Relaxed structures: P63/mmc Mg(0001) on Pm-3n W(111)

16 cells of Mg(0001) on 3 of W(111), with [2-1-10] along [1-21]; the film is strained by −1.8% and −1.8% in the plane and +1.0% along its normal. The learned potential PET-MAD placed the film on the substrate, for up to three pairs of terminations. DFT then relaxed up to 6 Å on each side of the interface, with the rest of the substrate held and the rest of the film rigid, and the same atoms of each slab alone.

The interface (Mg80W96), relaxed in r2SCAN+rVV10:
176
Lattice="0 12.3382 0 -10.6852 -6.1691 0 0 0 38.4" pbc="T T F"
W -10.682 -2.053 7.603
W -3.559 -2.053 7.603
W -7.12 4.116 7.603
W -7.809 -1.549 8.183
W -5.429 0.169 8.184
W -8.116 1.372 8.188
W -0.993 1.372 8.188
W -4.248 4.621 8.183
W -8.99 6.338 8.184
W -1.867 6.338 8.184
W -4.555 7.541 8.188
W -0.686 10.79 8.183
W -10.681 2.055 8.766
W -3.557 2.055 8.766
W -7.119 8.224 8.766
W -9.845 -3.597 9.468
W -5.31 -2.014 9.472
W -9.768 -0.563 9.466
W -2.645 -0.563 9.466
W -6.283 2.572 9.468
W -8.872 4.155 9.472
W -1.748 4.155 9.472
W -6.207 5.606 9.466
W -2.721 8.741 9.468
W -7.12 0.001 10.292
W -10.681 6.17 10.292
W -3.558 6.17 10.292
W -8.022 -2.599 10.97
W -4.423 0.521 10.968
W -8.925 2.075 10.971
W -1.802 2.075 10.971
W -4.46 3.571 10.97
W -7.985 6.691 10.968
W -0.861 6.69 10.968
W -5.363 8.244 10.971
W -0.898 9.74 10.97
W -10.683 -2.056 11.696
W -3.56 -2.056 11.696
W -7.122 4.113 11.696
W -9.795 -4.632 12.405
W -6.235 -1.541 12.406
W -8.901 0 12.406
W -1.777 0 12.406
W -6.233 1.537 12.405
W -9.797 4.628 12.406
W -2.673 4.628 12.406
W -5.339 6.169 12.406
W -2.671 7.706 12.405
W -3.558 2.059 13.135
W -7.119 8.22 13.135
W -0.005 8.222 13.132
W -8.893 -2.062 13.863
W -4.449 -0.504 13.868
W -8.022 2.565 13.856
W -0.886 2.561 13.884
W -5.339 4.125 13.862
W -0.909 5.649 13.868
W -8.027 5.66 13.884
W -4.441 8.734 13.866
W -1.767 10.289 13.878
W -7.124 -0.002 14.592
W -3.564 6.167 14.63
W -10.683 -6.162 14.668
W -8.86 -4.126 15.329
W -6.235 -2.579 15.304
W -9.804 0.51 15.293
W -2.662 0.554 15.331
W -5.339 2.049 15.286
W -9.828 3.574 15.317
W -2.704 3.592 15.334
W -6.217 6.714 15.333
W -1.761 8.188 15.322
W -7.137 4.127 15.958
W -0.009 4.097 15.976
W -3.53 10.289 15.961
W -5.374 0.007 16.745
W -8.01 1.493 16.733
W -7.992 -1.512 16.752
W -0.879 1.566 16.844
W -4.505 4.657 16.794
W -1.806 6.109 16.803
W -8.881 6.168 16.833
W -4.389 7.725 16.786
W -0.884 10.803 16.831
W -3.652 2.09 17.569
W -0.007 8.125 17.562
W -6.999 8.274 17.596
W -9.551 -3.48 18.031
W -6.283 2.797 18.045
W -8.907 3.863 18.013
W -5.096 -2.152 18.074
W -10.021 -0.684 18.092
W -2.871 -0.408 18.053
W -2.516 8.929 18.128
W -1.739 3.9 18.181
W -6.459 5.682 18.187
Mg -3.608 6.182 19.003
Mg -10.635 -6.136 19.172
Mg -7.589 -1.821 19.64
Mg -8.492 1.321 19.622
Mg -5.269 0.445 19.652
Mg -0.995 6.849 19.93
Mg -4.561 3.454 19.97
Mg -2.244 1.575 20.103
Mg -8.109 7.389 20.15
Mg -5.15 8.404 20.108
Mg -0.242 9.639 20.084
Mg -10.383 -2.582 20.529
Mg -3.157 -1.701 20.527
Mg -7.736 4.08 20.526
Mg -2.284 4.555 20.988
Mg -5.622 5.842 21.004
Mg -8.97 -0.159 22.362
Mg -6.334 1.523 22.446
Mg -6.141 -1.585 22.479
Mg -0.84 1.543 22.904
Mg -8.909 6.039 22.89
Mg -0.951 7.646 22.947
Mg -0.957 10.789 22.94
Mg -8.801 -3.162 23.022
Mg -3.6 0.025 22.98
Mg -9.034 2.914 22.992
Mg -3.622 3.011 23.057
Mg -3.576 6.138 23.091
Mg -6.266 7.69 23.106
Mg -3.596 9.188 23.096
Mg -6.337 4.418 23.287
Mg -0.757 4.576 23.303
Mg -8.031 -1.614 25.654
Mg -5.359 -0.072 25.654
Mg -8.031 1.47 25.654
Mg -2.688 1.47 25.654
Mg -5.359 3.013 25.654
Mg -0.017 3.013 25.654
Mg -8.031 4.555 25.654
Mg -2.688 4.555 25.654
Mg -5.359 6.097 25.654
Mg -0.017 6.097 25.654
Mg -8.031 7.639 25.654
Mg -2.688 7.639 25.654
Mg -5.359 9.182 25.654
Mg -0.017 9.182 25.654
Mg -2.688 10.724 25.654
Mg -0.017 12.266 25.654
Mg -8.919 -3.158 28.27
Mg -6.248 -1.615 28.27
Mg -8.919 -0.073 28.27
Mg -3.577 -0.073 28.27
Mg -6.248 1.469 28.27
Mg -0.905 1.469 28.27
Mg -8.919 3.011 28.27
Mg -3.577 3.011 28.27
Mg -6.248 4.554 28.27
Mg -0.905 4.554 28.27
Mg -8.919 6.096 28.27
Mg -3.577 6.096 28.27
Mg -6.248 7.638 28.27
Mg -0.905 7.638 28.27
Mg -3.577 9.18 28.27
Mg -0.905 10.723 28.27
Mg -8.03 -1.616 30.91
Mg -5.359 -0.073 30.91
Mg -8.03 1.469 30.91
Mg -2.687 1.469 30.91
Mg -5.359 3.011 30.91
Mg -0.016 3.011 30.91
Mg -8.03 4.553 30.91
Mg -2.687 4.553 30.91
Mg -5.359 6.096 30.91
Mg -0.016 6.096 30.91
Mg -8.03 7.638 30.91
Mg -2.687 7.638 30.91
Mg -5.359 9.18 30.91
Mg -0.016 9.18 30.91
Mg -2.687 10.723 30.91
Mg -0.016 12.265 30.91

The strained slab of P63/mmc Mg(0001) alone (Mg80), relaxed in r2SCAN+rVV10:
80
Lattice="0 12.3382 0 -10.6852 -6.1691 0 0 0 24" pbc="T T F"
Mg -0.009 3.019 6.746
Mg -8.024 4.56 6.75
Mg -2.681 10.731 6.747
Mg -8.021 -1.608 6.751
Mg -5.35 -0.066 6.756
Mg -8.023 1.475 6.75
Mg -2.68 1.476 6.758
Mg -5.353 3.018 6.754
Mg -2.681 4.561 6.75
Mg -5.352 6.103 6.753
Mg -0.007 6.103 6.755
Mg -8.022 7.645 6.752
Mg -2.679 7.646 6.755
Mg -5.351 9.186 6.752
Mg -0.009 9.186 6.75
Mg -0.009 12.275 6.752
Mg -8.912 -3.151 9.387
Mg -6.24 -1.608 9.391
Mg -8.912 -0.066 9.39
Mg -3.567 -0.066 9.393
Mg -6.24 1.475 9.391
Mg -0.896 1.479 9.392
Mg -8.909 3.018 9.39
Mg -3.57 3.02 9.388
Mg -6.24 4.562 9.39
Mg -0.899 4.563 9.39
Mg -8.909 6.104 9.391
Mg -3.569 6.105 9.39
Mg -6.241 7.646 9.393
Mg -0.897 7.647 9.393
Mg -3.567 9.191 9.389
Mg -0.894 10.732 9.386
Mg -8.021 -1.608 11.998
Mg -5.35 -0.066 11.998
Mg -8.021 1.476 11.998
Mg -2.678 1.476 11.998
Mg -5.35 3.018 11.998
Mg -0.007 3.018 11.998
Mg -8.021 4.561 11.998
Mg -2.678 4.561 11.998
Mg -5.35 6.103 11.998
Mg -0.007 6.103 11.998
Mg -8.021 7.645 11.998
Mg -2.678 7.645 11.998
Mg -5.35 9.188 11.998
Mg -0.007 9.188 11.998
Mg -2.678 10.73 11.998
Mg -0.007 12.272 11.998
Mg -8.909 -3.152 14.615
Mg -6.238 -1.61 14.615
Mg -8.909 -0.067 14.615
Mg -3.567 -0.067 14.615
Mg -6.238 1.475 14.615
Mg -0.896 1.475 14.615
Mg -8.909 3.017 14.615
Mg -3.567 3.017 14.615
Mg -6.238 4.56 14.615
Mg -0.896 4.56 14.615
Mg -8.909 6.102 14.615
Mg -3.567 6.102 14.615
Mg -6.238 7.644 14.615
Mg -0.896 7.644 14.615
Mg -3.567 9.186 14.615
Mg -0.896 10.729 14.615
Mg -8.02 -1.61 17.254
Mg -5.349 -0.067 17.254
Mg -8.02 1.475 17.254
Mg -2.677 1.475 17.254
Mg -5.349 3.017 17.254
Mg -0.006 3.017 17.254
Mg -8.02 4.559 17.254
Mg -2.677 4.559 17.254
Mg -5.349 6.102 17.254
Mg -0.006 6.102 17.254
Mg -8.02 7.644 17.254
Mg -2.677 7.644 17.254
Mg -5.349 9.186 17.254
Mg -0.006 9.186 17.254
Mg -2.677 10.728 17.254
Mg -0.006 12.271 17.254

The interface (Mg80W96), relaxed in r2SCAN+rVV10:
176
Lattice="0 12.3382 0 -10.6852 -6.1691 0 0 0 36" pbc="T T F"
W -7.701 -1.574 6.546
W -4.139 4.595 6.546
W -0.578 10.764 6.546
W -5.45 0.272 6.551
W -8.189 1.296 6.55
W -1.066 1.296 6.55
W -9.011 6.441 6.551
W -1.888 6.441 6.551
W -4.628 7.465 6.55
W -7.121 -4.112 7.045
W -10.682 2.057 7.045
W -3.559 2.057 7.045
W -9.87 -3.596 7.775
W -5.291 -1.995 7.777
W -9.754 -0.588 7.772
W -2.631 -0.588 7.772
W -6.308 2.573 7.775
W -8.852 4.174 7.777
W -1.729 4.174 7.777
W -6.192 5.581 7.772
W -2.747 8.742 7.775
W -7.119 0 8.602
W -10.681 6.169 8.602
W -3.557 6.169 8.602
W -8.03 -2.619 9.267
W -4.399 0.523 9.266
W -8.938 2.091 9.266
W -1.815 2.091 9.266
W -4.468 3.55 9.267
W -7.961 6.692 9.266
W -0.838 6.692 9.266
W -5.377 8.26 9.266
W -0.906 9.719 9.267
W -10.683 -2.056 9.967
W -3.56 -2.056 9.967
W -7.122 4.113 9.967
W -9.798 -4.628 10.687
W -6.229 -1.542 10.688
W -8.903 -0.004 10.688
W -1.78 -0.004 10.688
W -6.236 1.542 10.687
W -9.791 4.627 10.688
W -2.668 4.627 10.688
W -5.341 6.165 10.688
W -2.674 7.711 10.687
W -7.123 -4.113 11.436
W -3.562 2.056 11.436
W 0 8.226 11.436
W -7.993 2.566 12.148
W -4.444 8.757 12.138
W -1.787 10.285 12.136
W -8.911 -2.058 12.181
W -4.471 -0.512 12.154
W -0.883 2.569 12.168
W -5.341 4.12 12.162
W -8.015 5.643 12.159
W -0.893 5.638 12.171
W -10.669 -6.155 12.883
W -7.125 -0.007 12.897
W -3.555 6.177 12.883
W -8.879 -4.144 13.642
W -6.249 -2.553 13.624
W -9.803 0.523 13.627
W -2.687 0.538 13.582
W -5.338 2.037 13.622
W -9.764 3.575 13.588
W -2.69 3.603 13.611
W -6.249 6.726 13.605
W -1.738 8.216 13.599
W -3.591 -2.032 14.289
W -7.111 4.145 14.308
W -0.017 4.099 14.331
W -4.395 7.807 14.944
W -0.941 10.786 14.907
W -7.963 1.567 15.024
W -8.019 -1.533 15.102
W -0.896 1.461 15.112
W -4.46 4.694 15.069
W -8.935 6.098 15.132
W -1.809 6.208 15.121
W -5.378 -0.045 15.17
W -3.543 2.093 15.797
W -7.117 -4.086 15.894
W -10.56 2.104 15.921
W -9.799 -3.515 16.384
W -2.811 -0.482 16.402
W -6.156 2.741 16.432
W -1.713 4.019 16.391
W -6.349 5.778 16.438
W -2.393 8.912 16.39
W -9.861 -0.463 16.504
W -5.278 -2.212 16.572
W -8.677 3.942 16.683
W -7.267 0.197 17.107
W -3.964 6.69 17.12
W -0.158 11.6 17.129
Mg -1.547 1.666 18.036
Mg -3.988 3.826 18.046
Mg -1.362 6.605 18.012
Mg -8.025 -2.349 18.102
Mg -4.622 0.887 18.066
Mg -8.648 6.87 18.086
Mg -6.038 7.931 18.744
Mg -0.192 9.142 18.686
Mg -0.199 4.05 18.884
Mg -7.129 2.193 19.146
Mg -6.535 4.94 19.127
Mg -3.401 8.91 19.05
Mg -2.28 -0.87 19.226
Mg -9.239 0.281 19.232
Mg -5.795 -1.251 19.345
Mg -3.684 6.081 19.745
Mg -9.758 5.11 20.278
Mg -9.826 -4.18 21.037
Mg -4.487 1.898 21.18
Mg -1.899 3.548 21.436
Mg -7.145 -2.716 21.602
Mg -7.131 0.363 21.646
Mg -9.751 2.034 21.632
Mg -7.221 6.59 21.6
Mg -1.666 9.698 21.637
Mg -1.648 6.636 21.654
Mg -9.827 -1.22 21.779
Mg -4.293 -1.144 21.787
Mg -1.658 0.5 21.777
Mg -7.242 3.546 21.803
Mg -4.481 8.1 21.783
Mg -4.607 4.873 21.963
Mg -8.929 -2.69 24.311
Mg -6.258 -1.148 24.311
Mg -8.929 0.395 24.311
Mg -3.587 0.395 24.311
Mg -6.258 1.937 24.311
Mg -0.915 1.937 24.311
Mg -8.929 3.479 24.311
Mg -3.587 3.479 24.311
Mg -6.258 5.021 24.311
Mg -0.915 5.021 24.311
Mg -8.929 6.564 24.311
Mg -3.587 6.564 24.311
Mg -6.258 8.106 24.311
Mg -0.915 8.106 24.311
Mg -3.587 9.648 24.311
Mg -0.915 11.191 24.311
Mg -9.818 -4.234 26.927
Mg -7.147 -2.691 26.927
Mg -9.818 -1.149 26.927
Mg -4.475 -1.149 26.927
Mg -7.147 0.393 26.927
Mg -1.804 0.393 26.927
Mg -9.818 1.936 26.927
Mg -4.475 1.936 26.927
Mg -7.147 3.478 26.927
Mg -1.804 3.478 26.927
Mg -9.818 5.02 26.927
Mg -4.475 5.02 26.927
Mg -7.147 6.562 26.927
Mg -1.804 6.562 26.927
Mg -4.475 8.105 26.927
Mg -1.804 9.647 26.927
Mg -8.928 -2.691 29.567
Mg -6.257 -1.149 29.567
Mg -8.928 0.393 29.567
Mg -3.586 0.393 29.567
Mg -6.257 1.935 29.567
Mg -0.914 1.935 29.567
Mg -8.928 3.478 29.567
Mg -3.586 3.478 29.567
Mg -6.257 5.02 29.567
Mg -0.914 5.02 29.567
Mg -8.928 6.562 29.567
Mg -3.586 6.562 29.567
Mg -6.257 8.104 29.567
Mg -0.914 8.104 29.567
Mg -3.586 9.647 29.567
Mg -0.914 11.189 29.567
